Relaxed structures: amorphous Ta50Bi39Ti11 oxide

A learned potential made each cell by melting and quenching, and DFT then relaxed it at 0 K.

A cell of the glass, with its volume free (Bi12O66Ta16Ti4), relaxed in r2SCAN+rVV10:
98
Lattice="11.2068 0 0 0 11.2068 0 0 0 11.2068" pbc="T T T"
O 6.472 6.991 0.025
O 1.571 6.203 0.221
O 6.464 0.274 0.309
Ta 9.821 1.69 0.389
Bi 8.197 4.888 0.424
Ta 3.246 5.22 0.4
O 7.96 2.675 0.743
Ta 0.461 7.76 0.669
O 3.052 0.756 0.776
O 0.438 1.443 0.792
O 4.151 6.94 0.884
O 10.302 6.553 1.292
Bi 3.352 9.83 1.29
O 10.573 9.298 1.407
O 5.291 2.483 1.48
O 8.841 0.625 1.679
O 6.351 4.923 1.654
Ta 6.835 1.395 1.765
Bi 8.418 9.565 1.849
Ta 5.932 6.957 1.954
O 3.492 4.5 2.097
O 1.403 8.093 2.331
O 7.838 7.076 2.353
O 5.771 8.827 2.375
O 9.02 4.591 2.663
O 1.656 10.731 2.772
Bi 2.548 1.589 3.046
Ti 5.231 4.168 2.995
Ta 9.654 6.444 3.127
O 6.563 0.131 3.219
Ti 0.373 9.553 3.158
O 6.964 2.786 3.372
O 4.992 6.071 3.379
O 9.712 8.276 3.76
O 4.128 0.349 3.873
O 10.14 10.734 3.93
Bi 2.217 6.025 3.967
O 0.073 6.076 3.961
O 9.665 2.45 4.144
O 4.274 3.012 4.094
O 3.928 8.823 4.132
Ta 5.521 9.908 4.158
Ta 8.274 3.821 4.301
O 7.244 9.165 4.665
O 1.112 1.255 4.833
O 8.728 5.759 4.794
O 1.824 4.156 4.861
O 6.339 4.606 4.86
O 0.731 9.07 4.882
Ta 10.488 1.067 5.102
Ti 8.964 9.39 5.17
Bi 5.403 1.611 5.294
Bi 2.599 9.368 5.688
O 2.44 7.187 5.886
O 5.265 10.53 5.93
O 9.103 11.063 6.13
O 8.468 3.503 6.162
O 9.167 8.304 6.539
O 3.724 1.673 6.618
Ta 5.806 5.225 6.573
Bi 2.101 3.281 6.725
Bi 9.626 6.27 6.691
O 10.625 1.553 6.944
O 3.817 4.743 6.871
O 4.934 6.874 6.947
O 7.537 5.731 7.296
O 6.067 3.606 7.55
Ta 3.071 6.491 7.615
O 1.6 5.336 7.931
Ta 9.492 0.34 8.094
Ta 8.033 3.718 8.102
O 2.17 8.472 8.092
Bi 3.889 0.176 8.17
O 10.93 10.223 8.209
O 8.336 1.914 8.363
O 9.668 4.643 8.489
O 8.046 10.426 8.511
O 5.786 0.457 8.97
O 6.143 8.519 8.988
O 0.718 2.487 9.296
Ta 1.044 9.387 9.268
O 3.497 1.931 9.429
O 3.686 6.759 9.409
O 1.78 11.162 9.6
O 7.238 4.118 9.802
Bi 0.289 4.508 9.815
Ta 6.701 10.129 9.862
O 11.084 8.059 10.013
O 9.774 0.685 10.067
Ti 5.105 7.681 10.244
Bi 5.493 2.634 10.303
O 4.517 4.534 10.456
Ta 1.912 1.696 10.615
O 4.808 9.458 10.772
O 8.005 9.413 11.003
O 1.859 9.074 11.099
O 2.134 3.565 11.195
O 10.091 3.558 11.2

A cell of the glass, with its volume free (Bi13O68Ta17Ti3), relaxed in r2SCAN+rVV10:
101
Lattice="11.1509 0 0 0 11.1509 0 0 0 11.1509" pbc="T T T"
Ta 2.925 1.417 0.049
O 10.657 5.252 0.113
O 1.319 0.448 0.289
Ti 7.367 8.406 0.323
O 3.702 9.201 0.547
Ta 10.247 3.287 0.724
O 4.426 0.675 0.838
O 6.757 1.956 0.898
O 4.816 6.678 0.869
Bi 8.58 0.154 1.017
O 6.446 9.882 0.956
Ta 3.019 7.507 1.102
Bi 10.397 8.129 1.093
O 8.483 3.793 1.201
O 2.364 5.527 1.315
O 10.754 10.155 1.572
O 10.333 1.527 1.657
O 1.296 7.919 1.942
O 2.284 1.976 2.035
Bi 7.524 5.672 2.118
Ta 0.799 0.364 2.166
O 0.074 3.724 2.247
O 8.006 7.933 2.177
Bi 4.634 10.234 2.271
O 4.91 3.656 2.439
Ta 6.488 2.472 2.685
O 2.273 10.479 2.77
Bi 0.768 5.621 2.89
O 3.6 7.989 2.995
O 8.572 10.207 3.094
O 7.852 1.307 3.332
Ta 3.351 2.957 3.35
O 9.296 5.606 3.431
O 5.131 1.367 3.572
O 7.349 3.856 3.74
O 2.184 4.292 3.856
O 11.084 0.441 4.012
O 6.66 6.879 4.017
Ta 7.911 8.57 4.122
Bi 4.644 6.317 4.337
Ta 9.203 0.399 4.456
Bi 2.275 8.95 4.486
O 2.68 1.616 4.605
O 6.423 9.456 4.637
Ta 9.013 4.289 4.824
O 9.586 2.487 4.852
O 1.464 6.785 5.03
O 4.359 3.349 5.106
O 9.48 9.588 5.106
O 3.797 10.586 5.323
O 4.072 8.048 5.505
Ta 4.56 1.284 5.581
O 10.778 4.811 5.627
Bi 0.935 2.77 5.701
O 8.407 7.545 5.779
O 8.391 0.427 6.158
O 8.041 4.885 6.278
O 5.435 5.71 6.275
Ti 5.145 9.393 6.317
O 5.855 0.074 6.463
O 6.086 2.428 6.53
O 2.077 4.434 6.744
Ta 0.968 5.989 6.67
Ta 7.113 6.466 7.023
O 3.531 1.74 7.09
O 6.332 8.228 7.12
O 0.061 8.077 7.241
Bi 4.54 3.953 7.267
Bi 9.27 9.012 7.262
Ta 7.216 1.209 7.59
O 0.665 1.909 7.683
O 2.234 6.913 7.792
Bi 2.324 11.094 7.754
O 8.917 2.138 7.883
O 4.136 9.719 7.878
O 8.617 6.945 8.287
O 11.074 5.69 8.442
O 6.432 5.653 8.606
O 7.008 10.939 8.795
Ta 10.367 1.684 8.986
Ta 1.108 7.932 8.995
O 10.383 11.058 8.979
O 6.558 2.395 9.12
O 1.634 9.627 9.218
O 3.305 0.629 9.501
O 3.942 5.492 9.544
O 8.684 4.285 9.645
Ta 9.549 5.908 9.702
Bi 5.144 10.135 9.824
O 10.656 7.733 10.08
O 6.085 8.012 10.087
O 0.268 2.806 10.347
Ta 5.513 6.048 10.276
Bi 1.931 4.829 10.392
Ti 7.381 3.099 10.536
O 2.162 7.273 10.506
O 9.036 1.935 10.593
O 3.22 3.192 10.81
O 8.783 9.34 10.994
O 6.273 4.521 11.069
O 8.213 6.634 11.083

A cell of the glass, with its volume free (Bi13O65Ta15Ti4), relaxed in r2SCAN+rVV10:
97
Lattice="11.0592 0 0 0 11.0592 0 0 0 11.0592" pbc="T T T"
O 5.026 1.423 0.121
Bi 6.914 3.26 0.07
O 2.026 0.95 0.239
O 5.978 8.503 0.159
Bi 0.724 3 0.331
O 2.275 5.82 0.411
O 10.297 7.154 0.368
O 9.997 1.398 0.572
O 7.586 5.852 0.566
Bi 2.722 7.903 0.627
Ta 3.764 4.669 0.73
Bi 7.429 10.189 0.719
Ti 3.712 0.454 0.939
O 4.636 6.467 1.037
O 9.97 4.489 1.12
Ta 6.45 7.089 1.395
O 2.561 3.454 1.648
O 7.802 8.386 1.924
O 4.279 9.919 1.986
Bi 10.138 8.393 2.238
O 4.939 4.17 2.276
Ta 10.182 1.009 2.353
O 1.31 7.778 2.383
O 0.362 2.553 2.464
O 8.535 11.01 2.684
O 3.332 0.933 2.817
O 6.506 1.965 2.804
O 0.342 10.695 2.755
O 7.604 4.638 3.123
O 5.956 7.137 3.242
Bi 9.781 4.494 3.352
O 10.37 6.65 3.55
O 9.2 2.104 3.661
Bi 2.18 2.825 3.716
Ta 6.106 3.677 3.701
Ta 4.041 10.441 3.815
Ta 1.422 6.659 3.94
O 1.15 4.813 3.976
O 3.342 6.58 3.955
Ta 7.604 1.072 4.148
O 2.311 9.56 4.292
O 5.912 10.901 4.286
Ti 0.807 10.574 4.673
O 0.575 1.364 4.825
O 4.562 2.719 4.759
Ta 5.073 6.798 4.877
O 5.594 5.034 5.045
O 10.343 9.61 4.976
O 4.548 8.87 5.1
O 7.181 2.64 5.192
O 3.533 0.323 5.535
O 8.195 10.972 5.622
O 1.251 7.305 5.685
O 6.665 7.453 5.966
Bi 6.305 9.807 6.334
Ta 4.189 1.904 6.365
O 2.274 2.47 6.51
O 10.592 3.496 6.621
O 4.028 6.828 6.626
O 0.752 10.644 6.647
Ti 0.282 1.929 6.7
Bi 2.837 8.66 6.664
Ta 9.803 10.282 6.764
O 8.923 5.636 6.911
O 8.568 8.76 7.142
O 5.697 1.009 7.206
O 9.74 1.091 7.162
Bi 0.218 5.794 7.412
Bi 8.1 3.599 7.53
Ta 7.755 7.002 7.563
O 4.353 3.463 7.656
O 6.668 5.259 7.735
O 4.558 9.754 7.905
O 2.161 4.959 7.992
Bi 4.652 5.695 8.441
Ta 2.538 3.204 8.455
O 0.461 7.65 8.502
O 3.489 1.259 8.555
O 6.194 7.566 8.644
O 0.954 2.061 8.674
O 10.275 10.03 8.654
Ta 5.321 0.772 9.21
O 6.617 2.162 9.301
O 8.92 7.094 9.27
Bi 1.8 10.957 9.407
O 10.795 5.006 9.503
O 3.634 7.742 9.527
Ti 5.069 8.814 9.47
O 6.481 10.393 9.489
O 8.312 4.184 9.713
Ta 10.435 8.525 9.819
O 2.93 3.569 10.25
O 3.904 10.398 10.366
O 5.267 4.42 10.552
Ta 9.441 5.561 10.644
O 0.973 9.129 10.717
O 9.247 9.544 11.038

A cell of the glass, with its volume free (Bi13O68Ta17Ti3), relaxed in r2SCAN+rVV10:
101
Lattice="11.2897 0 0 0 11.2897 0 0 0 11.2897" pbc="T T T"
Bi 4.857 3.789 0.039
O 0.717 4.527 0.086
O 5.806 5.995 0.066
O 9.344 1.401 0.153
O 0.301 10.901 0.406
O 6.269 1.617 0.693
O 3.351 7.708 0.761
O 5.022 10.264 0.984
Bi 3.123 0.222 1.128
O 3.3 2.631 1.113
O 3.446 5.186 1.188
O 8.075 5.509 1.291
Ta 1.893 3.989 1.36
Ta 10.717 1.063 1.503
O 0.844 2.206 1.526
Ta 4.947 6.996 1.541
O 6.637 8.061 1.488
O 9.364 9.245 1.536
Ta 8.609 7.564 1.58
O 5.933 3.69 1.94
Bi 0.288 9.102 1.982
O 10.428 6.861 2.154
Ta 6.036 1.9 2.726
O 9.668 1.975 2.746
O 2.473 10.01 2.681
O 7.046 0.162 2.774
O 4.604 0.551 2.842
O 4.568 8.429 2.916
Ta 5.673 10.141 2.873
O 11.073 11.073 2.9
O 1.305 4.656 3.009
O 5.183 5.966 3.078
Bi 7.245 4.956 3.295
O 8.115 7.106 3.452
O 7.493 2.572 3.851
O 9.456 4.479 3.867
Bi 11.039 5.885 3.956
O 4.932 2.695 4.186
Ta 3.02 8.89 4.205
O 2.764 7.036 4.282
O 6.914 9.291 4.335
Bi 3.631 4.93 4.422
O 0.981 9.107 4.403
Ta 9.422 2.601 4.524
O 4.647 10.125 4.661
Bi 0.749 0.022 4.923
O 0.015 3.101 5.066
O 10.018 0.844 5.186
Ta 8.12 8.006 5.216
O 9.947 8.019 5.23
O 5.205 4.977 5.884
O 6.721 0.43 5.984
O 7.559 6.438 6.033
Bi 5.946 2.533 6.13
O 2.76 9.295 6.118
Ti 6.085 10.119 6.062
O 8.462 2.652 6.205
O 2.262 4.461 6.429
O 5.281 7.665 6.681
Bi 0.449 8.309 6.722
O 11.174 10.391 6.677
Ta 0.559 3.451 6.849
O 10.152 4.676 6.82
O 7.734 9.199 6.775
O 1.646 1.91 7.068
O 4.296 1.613 7.222
Bi 9.402 0.43 7.341
O 2.716 6.926 7.251
Ta 6.095 5.973 7.356
Ti 3.855 8.514 7.43
O 7.122 4.338 7.641
O 4.974 10.093 7.564
O 10.489 2.356 7.852
Ta 8.922 3.753 7.911
Ta 2.728 5.312 8.188
O 10.174 7.574 8.281
O 0.785 4.714 8.424
Ta 3.01 1.687 8.533
O 4.627 5.397 8.487
O 1.572 9.048 8.651
O 8.21 2.132 8.855
O 7.102 6.65 8.937
Bi 8.465 8.48 9.041
O 3.01 3.431 9.127
O 10.198 10.431 9.191
O 1.473 0.628 9.274
O 4.076 8.23 9.27
O 9.182 4.807 9.537
O 2.165 6.306 9.783
Ta 0.662 10.341 9.824
O 7.208 0.02 9.946
O 4.151 0.932 9.951
Bi 11.053 5.991 9.963
Bi 5.239 10.366 9.996
Ta 2.529 8.117 10.423
O 7.175 3.706 10.648
Ta 7.681 1.685 10.655
Ti 7.589 5.496 10.72
O 2.694 10.035 10.737
O 8.762 7.179 10.927
O 0.64 8.408 10.91

A cell of the glass, with its volume free (Bi12O66Ta16Ti4), relaxed in r2SCAN+rVV10:
98
Lattice="11.3463 0 0 0 11.3463 0 0 0 11.3463" pbc="T T T"
O 6.812 10.563 0.042
O 0.225 3.329 0.06
Bi 2.967 1.585 0.305
Ta 1.015 4.953 0.299
Bi 3.623 9.427 0.374
O 5.858 2.522 0.871
Bi 8.545 5.626 1.048
O 8.595 3.321 1.243
Bi 8.607 9.735 1.26
O 2.482 4.608 1.462
O 10.742 0.058 1.564
O 11.161 5.553 1.646
O 10.64 8.692 1.644
Ta 0.615 9.935 1.556
O 6.481 5.603 1.705
O 5.175 8.599 1.665
O 7.742 7.827 1.799
O 2.134 8.598 1.756
O 3.461 11.107 1.788
Ta 7.247 2.474 2.214
O 7.506 0.687 2.42
Bi 10.858 2.076 2.412
O 1.661 1.711 2.634
Ta 6.041 7.219 2.585
O 4.15 6.585 3.012
Ti 2.908 5.322 3.139
O 9.035 5.562 3.155
O 5.999 3.458 3.374
O 1.163 10.433 3.403
Bi 5.67 10.618 3.37
Ta 10.851 5.531 3.645
O 1.403 6.247 3.56
Ta 2.717 0.468 3.652
O 4.466 1.205 3.916
O 8.356 2.896 3.879
O 11.218 3.818 3.991
Bi 2.28 8.428 4.065
O 6.292 8.443 4.149
O 3.713 10.085 4.327
O 10.359 1.299 4.486
O 6.642 6.023 4.472
Ta 6.946 4.118 4.846
O 3.293 4.59 4.753
O 8.886 8.293 5.022
O 6.704 11.129 5.213
O 2.057 0.769 5.385
O 10.644 6.197 5.478
Ta 9.113 2.277 5.63
Ta 7.258 7.549 5.648
O 3.531 7.302 5.657
O 0.387 8.794 5.727
O 8.688 4.381 5.764
Bi 0.151 11.217 5.864
O 7.134 2.395 6.001
O 5.428 4.091 6.018
Bi 4.948 1.726 6.25
Ta 4.121 5.641 6.16
Ti 10.255 8.052 6.351
O 8.963 0.642 6.629
O 6.747 8.938 6.833
O 10.296 3.053 6.9
O 5.776 6.524 6.907
O 8.499 6.689 6.93
Ta 7.469 10.721 6.879
Ta 10.018 5.098 7.135
O 9.382 9.525 7.314
O 5.819 0.112 7.648
O 2.972 5.382 7.605
Bi 3.998 8.961 7.714
O 3.545 2.617 7.784
O 10.944 6.948 7.844
O 0.402 0.67 7.876
O 0.364 4.661 8.04
O 2.757 10.546 8.341
O 8.841 4.821 8.569
O 2.515 7.694 8.732
Bi 7.072 6.042 8.801
Ta 1.225 6.315 8.806
Ti 3.578 3.965 8.855
O 5.41 4.477 8.858
O 7.8 10.705 8.868
O 0.143 9.546 8.959
Bi 11.05 2.275 9.205
Ta 9.678 10.082 9.259
Ti 1.318 10.953 9.25
O 5.257 9.334 9.411
O 6.62 1.714 9.635
Ta 6.015 11.079 9.835
O 2.164 4.864 9.93
O 10.136 0.373 10.001
O 1.584 1.438 9.955
O 4.064 3.181 10.504
Ta 6.012 3.233 10.467
O 0.43 6.482 10.504
O 4.321 0.285 10.574
O 7.214 4.66 10.629
O 9.139 8.976 10.634
O 1.48 10.428 11.196

A cell of the glass, with its volume free (Bi13O68Ta17Ti3), relaxed in r2SCAN+rVV10:
101
Lattice="11.3367 0 0 0 11.3367 0 0 0 11.3367" pbc="T T T"
O 0.487 0.304 0.035
Ti 8.188 3.076 0.038
O 10.647 5.694 0.038
Ta 0.224 4.147 0.58
O 3.085 8.091 0.639
O 2.246 4.513 0.703
O 4.809 5.699 0.799
O 7.294 11.122 0.806
O 9.836 3.259 0.945
O 7.46 4.621 0.934
Bi 5.823 9.333 0.856
Bi 2.316 0.779 1.142
Ta 5.884 1.331 1.111
O 4.582 2.745 1.378
Bi 10.326 0.996 1.599
O 7.477 2.207 1.644
O 0.793 2.34 1.613
Ta 3.856 4.443 1.947
O 9.025 7.445 1.982
O 3.961 9.899 2.192
Ta 2.973 8.11 2.531
O 1.098 8.182 2.575
O 5.522 0.454 2.743
O 11.266 4.874 2.656
O 0.638 11.261 2.735
O 2.754 6.113 2.772
O 6.974 9.46 2.956
O 4.854 7.544 3.134
O 2.647 3.68 3.317
O 5.098 4.829 3.345
O 9.417 10.083 3.428
O 3.112 0.891 3.529
Ta 8.478 8.356 3.453
O 10.208 2.003 3.634
Bi 9.138 3.871 3.686
Ta 1.394 5.075 3.776
Bi 7.58 0.078 3.91
Ta 4.106 10.751 4.006
Bi 0.995 1.544 4.209
O 2.914 9.225 4.218
Bi 0.219 9.381 4.179
Ta 5.565 6.355 4.411
O 7.24 7.317 4.53
O 9.78 7.948 4.904
O 0.811 3.725 5.105
O 8.22 2.472 5.244
O 6.885 4.906 5.176
O 1.246 6.243 5.224
O 5.658 10.599 5.214
O 9.857 4.93 5.44
O 5.316 2.082 5.486
O 4.366 6.567 5.775
O 0.48 11.33 5.779
O 3.202 11.195 5.896
O 8.002 11.023 5.997
Ta 6.616 3.282 6.072
O 1.227 8.757 6.21
Bi 9.043 6.693 6.516
Bi 3.457 1.988 6.637
Ta 0.114 4.499 6.767
Bi 2.448 6.942 6.944
Ta 1.694 10.411 6.983
Ti 6.42 10.5 7.034
Bi 9.208 1.273 7.087
O 6.564 8.736 7.399
O 10.607 3.081 7.508
O 5.587 4.064 7.489
O 1.892 4.531 7.516
O 10.88 6.187 7.495
O 7.495 2.489 7.668
O 2.466 0.579 8.145
O 2.67 9.026 8.222
O 5.115 10.94 8.238
O 0.224 10.606 8.304
O 7.781 11.303 8.445
O 4.563 2.007 8.518
O 8.575 7.511 8.919
Ti 6.094 3.123 9.01
O 6.017 6.239 9.171
Ta 6.755 7.96 9.162
O 2.705 6.508 9.493
Ta 3.815 0.372 9.565
Bi 2.687 4.136 9.741
O 7.576 4.109 9.891
Ta 2.929 8.268 10.05
O 4.809 8.485 9.978
Ta 0.294 10.24 10.121
O 0.604 3.567 10.218
O 5.077 4.014 10.236
O 7.11 9.552 10.245
O 2.487 10.417 10.33
Ta 8.065 11.315 10.319
O 0.748 8.475 10.436
O 6.678 1.75 10.529
O 3.031 1.81 10.542
O 9.735 10.219 10.492
O 9.176 1.507 10.576
Ta 6.317 5.428 10.994
Bi 9.549 7.477 11.116
O 7.215 7.169 11.188
O 4.86 0 11.277
